Relaxed structures from a DFT study of an ordered monolayer of the carboxylic acid C11H5F17O2 (R-COOH → RCOO* + ½ H2, R = 1H,1H,2H,2H-perfluorodecyl) on bare Mo(110)

They can include metastable forms, forms that only their symmetry keeps from distorting, and reference structures, such as a clean host or a free molecule. Many lattices were held, and may come from another functional. Learned potentials proposed many of the starting structures, and made any amorphous part.

A slab (11 C, 17 F, 4 H, 16 Mo and 2 O atoms), relaxed in rev-vdW-DF2 with the first 8 atoms held:
50
Lattice="-5.4456 0 0 -0.9076 -5.1342 0 0 0 42" pbc="T T F"
Mo -5.446 -3.851 1
Mo -2.723 -3.851 1
Mo -3.63 -1.284 1
Mo -0.908 -1.284 1
Mo -4.538 -2.567 3.223
Mo -1.815 -2.567 3.223
Mo -2.723 0 3.223
Mo 0 0 3.223
Mo -5.474 -3.862 5.443
Mo -2.723 -3.838 5.433
Mo -3.62 -1.289 5.469
Mo -0.902 -1.295 5.482
Mo -6.323 -5.083 7.638
Mo -3.552 -5.091 7.584
Mo -4.516 -2.581 7.624
Mo -1.816 -2.556 7.686
O -4.656 -1.228 9.284
O -2.309 -1.23 9.322
C -3.487 -1.939 9.532
H -2.812 -3.655 10.579
C -3.473 -2.795 10.781
H -4.486 -3.194 10.952
H -2.105 -1.385 11.731
C -2.95 -2.033 12.014
F -1.434 -3.801 12.502
H -3.73 -1.402 12.468
C -2.443 -3.016 13.05
F -3.449 -3.881 13.433
F -0.754 -1.611 13.911
C -1.859 -2.319 14.32
F -2.796 -1.433 14.774
F -6.031 -4.206 15.023
C -1.45 -3.263 15.504
F -2.578 -3.884 15.96
F -5.04 -1.981 16.268
C -0.761 -2.531 16.713
F -1.587 -1.533 17.144
F -5.079 -4.485 17.504
C -5.878 -3.466 17.938
F -1.6 -3.989 18.412
F -3.978 -2.209 18.665
C -5.15 -2.736 19.125
F -0.502 -1.72 19.568
F -3.973 -4.654 19.939
C -4.813 -3.659 20.347
F -5.961 -4.218 20.83
F -2.966 -2.341 21.17
C -4.12 -2.93 21.549
F -4.935 -1.995 22.085
F -3.842 -3.855 22.497

A slab (11 C, 17 F, 4 H, 16 Mo and 2 O atoms), relaxed in rev-vdW-DF2 with the first 8 atoms held:
50
Lattice="-5.4456 0 0 -0.9076 -5.1342 0 0 0 42" pbc="T T F"
Mo -5.446 -3.851 1
Mo -2.723 -3.851 1
Mo -3.63 -1.284 1
Mo -0.908 -1.284 1
Mo -4.538 -2.567 3.223
Mo -1.815 -2.567 3.223
Mo -2.723 0 3.223
Mo 0 0 3.223
Mo -3.625 -1.285 5.422
Mo -5.452 -3.838 5.485
Mo -2.746 -3.839 5.475
Mo -0.897 -1.27 5.459
Mo -1.937 -2.58 7.626
Mo -5.41 -0.1 7.579
Mo -4.625 -2.53 7.698
Mo -2.8 -0.022 7.672
O -2.121 -4.25 9.065
O -4.332 -3.785 9.387
C -3.059 -3.233 9.473
H -1.825 -1.883 10.562
C -2.684 -2.545 10.765
H -3.531 -1.905 11.062
H -1.597 -4.285 11.503
C -2.309 -3.534 11.881
H -3.196 -4.058 12.273
F -0.517 -2.113 12.552
C -1.641 -2.788 13.019
F -2.494 -1.83 13.525
F -5.667 -4.567 13.641
C -1.171 -3.727 14.174
F -2.248 -4.479 14.558
F -4.935 -2.292 15.05
C -0.575 -3.026 15.442
F -1.523 -2.185 15.943
F -4.649 -4.876 16.075
C -5.57 -4.008 16.586
F -1.217 -4.714 17.004
F -3.794 -2.662 17.435
C -4.937 -3.293 17.836
F -5.819 -2.36 18.297
F -2.846 -0.111 18.548
C -4.572 -4.259 19.021
F -5.718 -4.827 19.499
F -2.629 -3.103 19.796
C -3.841 -3.561 20.219
F -4.587 -2.503 20.654
F -1.972 -0.449 21.107
C -3.58 -4.482 21.458
F -4.74 -4.862 22.036
F -2.858 -3.779 22.361

A slab (11 C, 17 F, 4 H, 16 Mo and 2 O atoms), relaxed in rev-vdW-DF2 with the first 8 atoms held:
50
Lattice="5.4456 0 0 -1.8152 5.1342 0 0 0 42" pbc="T T F"
Mo 0.908 1.284 1
Mo 3.63 1.284 1
Mo 0 3.851 1
Mo 2.723 3.851 1
Mo 0 0 3.223
Mo 2.723 0 3.223
Mo -0.908 2.567 3.223
Mo 1.815 2.567 3.223
Mo 3.617 1.288 5.414
Mo 0.914 1.282 5.49
Mo 0.011 3.843 5.468
Mo 2.734 3.864 5.461
Mo 4.42 2.485 7.581
Mo -1.77 5.073 7.646
Mo 0.975 5.128 7.621
Mo 1.767 2.591 7.703
O 0.307 2.568 9.31
O -0.31 4.838 9.288
C 0.682 3.888 9.52
H 3.701 0.007 10.762
H 2.345 3.424 10.758
C 1.485 4.115 10.779
H 0.151 2.902 12.02
C 0.649 3.885 12.048
H -0.128 4.661 12.153
F 2.44 2.864 13.238
C 1.546 3.924 13.268
F 2.303 5.083 13.265
F -0.134 2.83 14.533
C 0.765 3.862 14.615
F 0.071 5.037 14.735
F 2.774 4.399 15.788
F 1.997 2.327 15.94
C 1.644 3.644 15.893
F -0.412 3.78 17.109
C 0.922 4.027 17.237
F 2.924 0.227 17.453
F 2.789 3.12 18.432
F 0.868 1.997 18.485
C 1.432 3.241 18.495
F -0.207 4.43 19.778
C 1.068 3.946 19.85
F 1.929 4.991 20.037
F 2.296 2.247 21.007
F 0.076 2.172 21.101
C 1.159 3 21.094
C 1.195 3.744 22.469
F 2.366 4.392 22.642
F 0.179 4.635 22.554
F 1.058 2.834 23.459

A slab (11 C, 17 F, 4 H, 20 Mo and 2 O atoms), relaxed in rev-vdW-DF2 with the first 10 atoms held:
54
Lattice="-6.3532 2.5671 0 -0.9076 -5.1342 0 0 0 42" pbc="T T F"
Mo -2.723 -3.851 1
Mo -6.353 -1.284 1
Mo -3.63 -1.284 1
Mo -0.908 -1.284 1
Mo -4.538 1.284 1
Mo -4.538 -2.567 3.223
Mo -1.815 -2.567 3.223
Mo -5.446 0 3.223
Mo -2.723 0 3.223
Mo 0 0 3.223
Mo -2.701 -3.819 5.424
Mo -4.543 1.251 5.441
Mo -6.36 -1.287 5.471
Mo -3.638 -1.281 5.47
Mo -0.909 -1.274 5.474
Mo -0.003 -0.009 7.54
Mo -4.545 -2.606 7.575
Mo -2.753 0.063 7.605
Mo -1.795 -2.562 7.666
Mo -5.533 -0.07 7.706
O -4.853 -1.351 9.326
O -2.509 -1.271 9.285
C -3.698 -0.618 9.555
H -5.271 1.557 10.361
H -2.847 0.882 10.821
C -3.672 0.152 10.858
H -5.813 0.092 11.231
C -5.006 0.837 11.16
H -3.435 -0.574 11.658
F -1.199 -4.528 12.016
F -4.931 -2.497 12.373
C -4.93 1.593 12.469
F -0.886 -1.359 12.861
C -6.297 2.2 12.926
F -4.478 0.757 13.466
F -2.657 -3.349 13.973
C -0.865 -4.875 14.366
F -6.313 -1.285 14.379
C -2.257 -4.324 14.842
F -2.245 -0.219 14.806
F -5.921 1.868 15.253
F -4.047 -2.201 15.955
C -2.244 -3.729 16.299
F -1.35 -2.698 16.335
C -3.633 -3.193 16.798
F -3.629 0.918 16.761
F -1.836 -4.706 17.158
F -5.471 -1.103 17.983
C -3.616 -2.617 18.257
F -2.74 -1.572 18.319
F -5.908 -3.092 18.818
C -5 -2.094 18.772
F -3.211 -3.589 19.125
F -4.828 -1.604 20.021

A slab (11 C, 17 F, 4 H, 20 Mo and 2 O atoms), relaxed in rev-vdW-DF2 with the first 10 atoms held:
54
Lattice="-6.3532 2.5671 0 -0.9076 -5.1342 0 0 0 42" pbc="T T F"
Mo -2.723 -3.851 1
Mo -6.353 -1.284 1
Mo -3.63 -1.284 1
Mo -0.908 -1.284 1
Mo -4.538 1.284 1
Mo -4.538 -2.567 3.223
Mo -1.815 -2.567 3.223
Mo -5.446 0 3.223
Mo -2.723 0 3.223
Mo 0 0 3.223
Mo -6.348 -1.264 5.438
Mo -3.627 -1.314 5.448
Mo -0.899 -1.259 5.444
Mo -2.719 -3.872 5.477
Mo -4.523 1.266 5.469
Mo -1.824 -2.642 7.606
Mo -4.615 -2.508 7.605
Mo -5.404 -0.055 7.578
Mo -2.697 -0.04 7.695
Mo -6.303 2.459 7.66
O -3.35 -3.394 9.074
O -1.142 -0.072 9.385
C -2.046 -3.814 9.499
H -5.896 -0.467 10.212
C -1.609 -3.261 10.834
H -1.828 -2.181 10.852
H -6.239 -2.015 11.022
C -6.467 -0.937 11.038
F -3.773 -0.019 11.445
H -2.196 -3.753 11.631
C -5.945 -0.36 12.335
F -4.226 -1.945 12.428
F -6.173 1.007 12.388
C -4.421 -0.593 12.513
F -6.569 -0.947 13.416
F -2.845 0.918 13.494
F -2.186 -1.788 13.932
C -3.769 -0.021 13.852
F -4.728 0.586 14.606
C -3.023 -1.074 14.738
F -3.946 -1.907 15.299
F -1.078 0.185 15.262
C -2.134 -0.432 15.867
F -1.06 -2.539 16.233
F -2.87 0.498 16.544
C -1.564 -1.464 16.906
F -5.69 1.979 17.045
F -2.589 -1.881 17.705
C -0.423 -0.887 17.813
F -5.763 -0.415 18.407
F -0.877 0.254 18.414
C -6.27 0.719 18.94
F -5.288 1.351 19.623
F -0.903 -2.167 19.803

A slab (11 C, 17 F, 4 H, 20 Mo and 2 O atoms), relaxed in rev-vdW-DF2 with the first 10 atoms held:
54
Lattice="-6.3532 2.5671 0 -0.9076 -5.1342 0 0 0 42" pbc="T T F"
Mo -2.723 -3.851 1
Mo -6.353 -1.284 1
Mo -3.63 -1.284 1
Mo -0.908 -1.284 1
Mo -4.538 1.284 1
Mo -4.538 -2.567 3.223
Mo -1.815 -2.567 3.223
Mo -5.446 0 3.223
Mo -2.723 0 3.223
Mo 0 0 3.223
Mo -2.704 -3.821 5.432
Mo -4.552 1.259 5.445
Mo -6.362 -1.279 5.472
Mo -3.632 -1.287 5.469
Mo -0.898 -1.28 5.455
Mo -4.587 -2.571 7.567
Mo -2.679 -0.027 7.563
Mo -6.31 2.52 7.6
Mo -1.835 -2.645 7.695
Mo -5.491 0.025 7.682
O -3.98 -0.227 9.238
O -3.289 -2.462 9.314
C -2.985 -1.13 9.542
H -1.369 -0.214 10.646
C -2.252 -0.842 10.848
H -1.878 -1.798 11.251
H -3.53 0.822 11.418
F -5.095 -1.407 11.517
C -3.107 -0.085 11.877
C -4.235 -0.902 12.477
H -2.463 0.234 12.712
F -5.612 1.003 12.764
F -3.725 -1.996 13.154
F -0.835 -3.717 13.283
C -5.083 -0.049 13.475
C -6.263 -0.765 14.219
F -4.218 0.449 14.409
F -1.171 -1.356 14.639
F -5.779 -1.875 14.844
F -2.696 -3.641 15.219
C -0.634 -2.433 15.291
C -1.773 -3.158 16.099
F -6.065 0.575 16.19
F -3.039 -1.164 16.481
F -1.219 -4.205 16.78
F -4.616 -3.359 17.052
C -2.507 -2.235 17.142
C -3.666 -2.933 17.931
F -1.589 -1.788 18.048
F -4.942 -0.941 18.394
F -3.169 -4.011 18.608
C -4.389 -2.024 18.983
F -5.374 -2.752 19.558
F -3.535 -1.614 19.944

A slab (11 C, 17 F, 4 H, 24 Mo and 2 O atoms), relaxed in rev-vdW-DF2 with the first 12 atoms held:
58
Lattice="-8.1684 0 0 -0.9076 -5.1342 0 0 0 42" pbc="T T F"
Mo -8.168 -3.851 1
Mo -5.446 -3.851 1
Mo -2.723 -3.851 1
Mo -6.353 -1.284 1
Mo -3.63 -1.284 1
Mo -0.908 -1.284 1
Mo -7.261 -2.567 3.223
Mo -4.538 -2.567 3.223
Mo -1.815 -2.567 3.223
Mo -5.446 0 3.223
Mo -2.723 0 3.223
Mo 0 0 3.223
Mo -6.354 -1.322 5.439
Mo -3.606 -1.252 5.427
Mo -8.17 -3.86 5.461
Mo -5.449 -3.853 5.469
Mo -2.728 -3.833 5.472
Mo -0.909 -1.287 5.466
Mo -1.776 -2.558 7.586
Mo -4.554 -2.5 7.611
Mo -5.445 -0.038 7.565
Mo -0.05 -0.025 7.555
Mo -3.611 -5.107 7.679
Mo -7.317 -2.649 7.693
O -6.612 -3.925 9.315
O -4.268 -3.815 9.32
C -5.465 -3.179 9.567
H -6.866 -0.825 10.202
H -7.683 -2.296 10.805
C -5.521 -2.403 10.868
H -4.643 -1.741 10.933
C -6.83 -1.62 10.971
F -1.086 -4.245 11.605
H -5.455 -3.14 11.692
F -1.21 -1.05 11.911
C -7.032 -0.965 12.315
C -0.241 -0.221 12.414
F -6.031 -0.047 12.578
F -3.903 -4.812 13.348
F -2.743 -2.922 13.283
F -6.983 -1.912 13.318
C -1.571 -4.923 13.859
C -2.906 -4.099 13.955
F -8.728 -4.169 14.381
F -0.818 -0.92 14.607
F -4.561 -1.807 14.851
F -5.686 -3.725 14.995
C -3.347 -3.778 15.436
C -4.691 -2.974 15.55
F -2.353 -3.052 16.028
F -3.504 -4.951 16.114
F -6.456 -0.694 16.439
F -7.504 -2.614 16.68
C -5.118 -2.613 17.014
C -6.484 -1.855 17.13
F -4.166 -1.816 17.578
F -5.232 -3.757 17.75
F -6.699 -1.571 18.436

A slab (11 C, 17 F, 4 H, 24 Mo and 2 O atoms), relaxed in rev-vdW-DF2 with the first 12 atoms held:
58
Lattice="5.4456 0 0 -2.7228 7.7012 0 0 0 42" pbc="T T F"
Mo 0.908 1.284 1
Mo 3.63 1.284 1
Mo 0 3.851 1
Mo 2.723 3.851 1
Mo -0.908 6.418 1
Mo 1.815 6.418 1
Mo 0 0 3.223
Mo 2.723 0 3.223
Mo -0.908 2.567 3.223
Mo 1.815 2.567 3.223
Mo -1.815 5.134 3.223
Mo 0.908 5.134 3.223
Mo 2.752 3.864 5.434
Mo 1.798 6.399 5.434
Mo 0.884 1.288 5.482
Mo 3.638 1.281 5.491
Mo 0.007 3.861 5.454
Mo -0.939 6.44 5.484
Mo 1.778 2.541 7.627
Mo 0.883 5.142 7.571
Mo 3.589 5.105 7.582
Mo 0.052 7.641 7.59
Mo 4.468 2.62 7.706
Mo 2.624 7.699 7.719
O 1.49 0.808 9.048
O 4.83 1.532 9.451
C 0.711 1.946 9.499
H 0.33 4.415 10.297
H 2.318 2.562 10.714
C 1.223 2.479 10.815
F 2.684 5.014 11.149
C 0.613 3.836 11.199
H 1.025 1.729 11.601
F 0.524 6.726 11.592
H -0.299 3.715 11.804
C 1.625 4.654 11.974
C 1.041 5.958 12.604
F -2.387 7.229 12.588
F 2.168 3.896 12.991
F 3.706 1.233 13.127
F 0.014 5.582 13.432
C 2.057 6.825 13.43
C 4.175 0.406 14.111
F 0.766 1.648 14.17
F 2.589 6.038 14.409
F 4.078 3.307 14.787
F 3.136 0.027 14.908
C -0.239 1.215 14.99
C -0.844 2.465 15.724
F 1.189 3.731 15.78
F 0.284 0.385 15.936
F -0.91 5.423 16.426
F 3.603 2.043 16.554
C 0.183 3.281 16.585
C -0.415 4.533 17.311
F 0.71 2.472 17.549
F 0.581 5.127 18.009
F -1.394 4.18 18.173

A slab (11 C, 17 F, 4 H, 24 Mo and 2 O atoms), relaxed in rev-vdW-DF2 with the first 12 atoms held:
58
Lattice="0 7.7012 0 -5.4456 0 0 0 0 42" pbc="T T F"
Mo -4.538 1.284 1
Mo -1.815 1.284 1
Mo -2.723 3.851 1
Mo 0 3.851 1
Mo -3.63 6.418 1
Mo -0.908 6.418 1
Mo -2.723 0 3.223
Mo 0 0 3.223
Mo -3.63 2.567 3.223
Mo -0.908 2.567 3.223
Mo -4.538 5.134 3.223
Mo -1.815 5.134 3.223
Mo -2.693 3.85 5.43
Mo -0.927 6.408 5.414
Mo -4.54 1.288 5.498
Mo -1.817 1.278 5.5
Mo -5.422 3.84 5.476
Mo -3.648 6.429 5.472
Mo -4.533 5.131 7.543
Mo -1.81 5.158 7.549
Mo -3.528 2.625 7.645
Mo -0.094 7.67 7.648
Mo -0.874 2.646 7.694
Mo -2.747 7.672 7.689
O -4.16 0.163 9.309
O -4.908 2.374 9.307
C -5.188 1.042 9.587
H -1.293 6.63 10.247
C -0.435 0.813 10.912
H -1.357 1.418 10.931
C -0.738 7.03 11.12
H -5.246 6.459 11.202
F -2.726 4.85 11.54
H -5.217 1.186 11.715
C -1.57 6.761 12.349
F -2.793 7.414 12.268
F -0.687 4.548 12.366
C -1.863 5.233 12.54
F -3.775 2.987 13.142
F -0.941 7.236 13.477
F -1.71 2.562 13.84
C -2.458 4.826 13.929
C -2.832 3.305 14.08
F -3.582 5.574 14.151
F -4.459 0.929 14.742
F -1.526 5.122 14.878
C -3.405 2.93 15.501
F -2.428 0.755 15.629
F -4.601 3.574 15.649
C -3.631 1.392 15.724
F -5.387 6.71 16.437
F -2.543 3.368 16.462
C -4.256 1.021 17.113
F -3.352 6.489 17.243
F -0.017 1.644 17.255
C -4.504 7.191 17.335
F -3.418 1.441 18.104
F -5.014 7.022 18.576
